Relaxed structures: Fd-3m ZnGa2O4(100) on I4/mmm Ba2PbO4(001)

1 cell of ZnGa2O4(100) on 2 of Ba2PbO4(001), with [01-1] along [1-10]; the film is strained by +3.6% and +3.6% in the plane and −4.2% along its normal. The learned potential PET-MAD placed the film on the substrate, for up to three pairs of terminations. DFT then relaxed up to 6 Å on each side of the interface, with the rest of the substrate held and the rest of the film rigid, and the same atoms of each slab alone.

The strained slab of Fd-3m ZnGa2O4(100) alone (18 Ga, 36 O and 9 Zn atoms), relaxed in r2SCAN+rVV10:
63
Lattice="4.3103 4.3103 0 -4.3103 4.3103 0 0 0 32" pbc="T T F"
O -0.663 2.643 6.811
O 2.209 4.226 6.939
Ga 0.635 3.663 7.237
Zn -1.178 1.211 7.881
O -0.167 4.568 8.897
O -4.221 4.28 9.049
O -2.05 6.336 9.014
Ga -2.176 4.42 9.112
Ga -0.144 6.571 9.13
O 1.878 6.737 9.085
Zn 1.076 3.284 10.033
Ga -0.062 0.124 11.012
Ga -2.24 2.253 11.023
O -2.34 4.275 11.034
O 0.044 6.707 11.041
O -0.194 2.141 11.059
O 2.214 4.539 11.062
Zn -1.152 5.492 12.051
O -0.191 0.232 12.968
O -2.105 2.136 12.97
Ga -0.07 2.262 13.016
Ga 2.085 4.416 13.015
O 1.966 2.388 13.063
O 0.051 4.292 13.06
Zn -3.303 3.34 14.011
Ga 2.087 2.261 15.008
O 0.057 2.383 14.963
O 1.96 4.296 14.962
Ga -0.069 4.417 15.007
O -2.099 4.537 15.054
O -0.194 6.452 15.055
Zn -1.149 1.185 16.003
O -2.344 2.388 17.047
O -4.259 4.292 17.045
Ga -2.226 4.416 17
O -0.191 4.542 16.953
O -2.105 6.446 16.954
Ga -0.07 6.572 17.001
Zn 1.007 3.34 17.996
O -2.351 4.296 18.947
O 0.057 6.693 18.948
Ga -0.069 0.106 18.992
O -0.194 2.141 19.04
Ga -2.224 2.261 18.993
O 2.211 4.537 19.039
Zn -1.144 5.491 19.944
O -0.198 0.229 20.947
O -2.099 2.138 20.95
Ga -0.054 2.257 20.982
O 1.974 2.393 20.966
O 0.047 4.28 20.972
Ga 2.079 4.428 20.992
Zn 0.946 7.595 21.963
Ga 2.158 2.255 22.878
O 0.144 2.432 22.924
Ga -0.111 4.428 22.893
O 1.929 4.275 22.96
O -0.243 6.345 23.007
O -2.118 4.564 23.118
Zn -1.115 1.207 24.109
Ga -2.933 3.652 24.783
O 4.151 4.295 25.106
O -1.669 2.595 25.214

The interface (12 Ba, 18 Ga, 60 O, 6 Pb and 9 Zn atoms), relaxed in r2SCAN+rVV10:
105
Lattice="4.3103 4.3103 0 -4.3103 4.3103 0 0 0 51.2" pbc="T T F"
O -0.006 4.314 6.781
O 4.304 4.314 6.781
Ba -2.156 6.464 6.998
Ba 2.155 6.463 6.998
Pb -0.002 0.002 8.908
O -0.011 2.157 8.898
O -2.158 4.306 8.9
Pb -0.002 4.312 8.908
O 2.152 4.306 8.9
O -0.011 6.467 8.898
Ba 2.148 2.151 10.831
Ba 2.148 6.462 10.831
O -0.002 0.007 11.065
O -0.002 4.317 11.065
O -2.155 2.155 13.364
O 2.155 2.155 13.364
Ba 0 0 13.608
Ba 0 4.31 13.608
Pb -2.155 2.155 15.525
O 0 2.155 15.525
Pb 2.155 2.155 15.525
O -2.155 4.31 15.525
O 2.155 4.31 15.525
O 0 6.466 15.525
Ba 0 0 17.442
Ba 0 4.31 17.442
O -2.155 2.155 17.686
O 2.155 2.155 17.686
O 0.012 4.571 19.941
O -0.004 8.361 20.049
Ba -2.079 6.444 20.245
Ba 2.073 6.445 20.23
O -0.013 2.157 21.83
O -2.121 4.294 22.146
Pb 0.004 4.275 22.08
O 2.12 4.285 22.166
Pb -0.007 8.601 22.17
O -0.027 6.39 22.495
Ba -2.094 2.158 24.122
O 0.04 0.283 24.204
Ba 2.069 2.074 24.214
O 0.002 3.754 24.32
Ga 0.04 4.321 26.074
O 1.807 4.701 26.058
O -1.777 4.42 26.236
Zn 2.883 5.066 27.506
Ga -2.103 4.525 28.066
O -4.153 4.283 28.235
O -0.005 4.567 28.159
O -1.864 6.484 28.208
O -2.307 2.377 28.278
Ga 0.017 6.514 28.418
Zn 1.197 3.337 29.188
O -2.207 4.346 30.096
Ga 0.108 0.165 30.212
O -0.036 2.188 30.238
Ga -2.054 2.35 30.206
O 2.384 4.598 30.238
O 0.217 6.757 30.282
Zn -1.028 5.514 31.207
O -0.029 0.288 32.144
O -1.942 2.192 32.146
Ga 0.092 2.318 32.193
O 2.128 2.444 32.239
O 0.213 4.348 32.237
Ga 2.247 4.473 32.192
Zn -3.141 3.396 33.187
O 0.219 2.439 34.139
O 2.122 4.352 34.138
Ga 2.249 2.317 34.185
Ga 0.093 4.473 34.183
O -1.937 4.593 34.231
O -0.032 6.508 34.231
Zn -0.987 1.241 35.18
O -0.029 4.599 36.129
O -1.942 6.503 36.131
O -2.182 2.444 36.224
O -4.097 4.348 36.222
Ga -2.063 4.473 36.177
Ga 0.092 6.628 36.178
Zn 1.169 3.396 37.172
O -2.188 4.352 38.123
O 0.219 6.75 38.124
Ga 0.093 0.163 38.168
O -0.032 2.198 38.216
Ga -2.062 2.317 38.17
O 2.373 4.593 38.216
Zn -1.035 5.6 39.16
O -0.043 0.29 40.121
O -1.944 2.168 40.111
O 0.243 4.37 40.075
Ga 0.116 2.322 40.153
Ga 2.266 4.454 40.161
O 2.11 2.471 40.278
Zn -3.24 3.306 41.126
Ga 0.02 4.583 41.936
O 0.144 2.58 42.077
O -1.935 4.501 42.078
O 2.066 4.435 42.185
O -0.125 6.451 42.175
Ga 2.237 2.36 42.337
Zn -1.37 1.682 43.014
Ga -2.208 4.388 43.992
O -2.419 6.123 44.115
O -1.924 2.743 44.445

The strained slab of Fd-3m ZnGa2O4(100) alone (18 Ga, 36 O and 9 Zn atoms), relaxed in r2SCAN+rVV10:
63
Lattice="4.3103 4.3103 0 -4.3103 4.3103 0 0 0 32" pbc="T T F"
O 1.809 4.53 6.751
O -1.584 4.129 7.066
Ga 0.152 4.303 7.182
Zn 2.858 5.103 8.183
Ga -2.124 4.439 8.847
O -4.186 4.259 9.005
O -1.888 6.384 9.021
O -2.328 2.332 9.1
O 0.058 4.573 9.095
Ga -0.021 6.523 9.25
Zn 1.247 3.271 10.051
O -2.222 4.302 10.901
Ga 0.102 0.148 11.025
Ga -2.071 2.309 11.025
O -0.042 2.153 11.059
O 2.389 4.563 11.07
O 0.194 6.747 11.107
Zn -1.041 5.474 12.018
O -0.035 0.26 12.966
O -1.949 2.163 12.968
Ga 0.085 2.289 13.014
Ga 2.24 4.444 13.014
O 2.121 2.415 13.061
O 0.207 4.319 13.059
Zn -3.148 3.367 14.009
Ga 2.242 2.288 15.007
O 0.212 2.41 14.961
O 2.115 4.323 14.96
Ga 0.086 4.444 15.005
O -1.944 4.564 15.053
O -0.039 6.479 15.053
Zn -0.993 1.212 16.002
O -2.189 2.415 17.046
O -4.104 4.319 17.044
Ga -2.07 4.444 16.999
O -0.035 4.57 16.951
O -1.949 6.474 16.953
Ga 0.085 6.599 16.999
Zn 1.163 3.367 17.994
O -2.195 4.323 18.945
O 0.212 6.721 18.946
Ga 0.086 0.134 18.99
O -0.039 2.169 19.038
Ga -2.068 2.288 18.991
O 2.367 4.564 19.037
Zn -1.041 5.571 19.982
O -0.05 0.261 20.943
O -1.951 2.139 20.933
O 0.237 4.341 20.897
Ga 0.109 2.293 20.975
Ga 2.259 4.425 20.983
O 2.104 2.442 21.1
Zn -3.247 3.277 21.948
Ga 0.013 4.554 22.758
O 0.137 2.551 22.898
O -1.942 4.472 22.9
O 2.059 4.406 23.007
O -0.131 6.422 22.996
Ga 2.231 2.331 23.158
Zn -1.376 1.653 23.836
Ga -2.215 4.359 24.814
O -2.425 6.094 24.937
O -1.93 2.714 25.266
